Relaxed structures from a DFT study of a free-standing (100) film of 10 cation layers cut from rutile (P42/mnm) SnO2; bare

They can include metastable forms, forms that only their symmetry keeps from distorting, and reference structures, such as a clean host or a free molecule. Many lattices were held, and may come from another functional. Learned potentials proposed many of the starting structures, and made any amorphous part.

A film (20 O and 10 Sn atoms), relaxed in r2SCAN+rVV10:
30
Lattice="3.2005 0 0 0 4.7479 0 0 0 37.5" pbc="T T F"
O 1.601 4.039 6.996
Sn 0.001 4.659 8.022
O 1.601 1.028 8.873
O 0.001 3.327 9.546
Sn 1.601 2.35 10.426
O 0.001 1.409 11.331
O 1.601 3.787 11.895
Sn 0.001 4.722 12.804
O 1.601 0.907 13.718
O 0.001 3.279 14.266
Sn 1.601 2.351 15.182
O 0.001 1.424 16.1
O 1.601 3.799 16.64
Sn 0.001 4.726 17.56
O 1.601 0.904 18.48
O 0.001 3.278 19.018
Sn 1.602 2.353 19.938
O 0.001 1.427 20.857
O 1.602 3.8 21.397
Sn 0.001 4.728 22.316
O 1.602 0.909 23.232
O 0.001 3.285 23.779
Sn 1.602 2.353 24.694
O 0.001 1.419 25.603
O 1.602 3.789 26.166
Sn 0.001 4.73 27.071
O 1.602 0.959 27.953
O 0.001 3.409 28.623
Sn 1.602 2.293 29.476
O 0.001 1.678 30.504
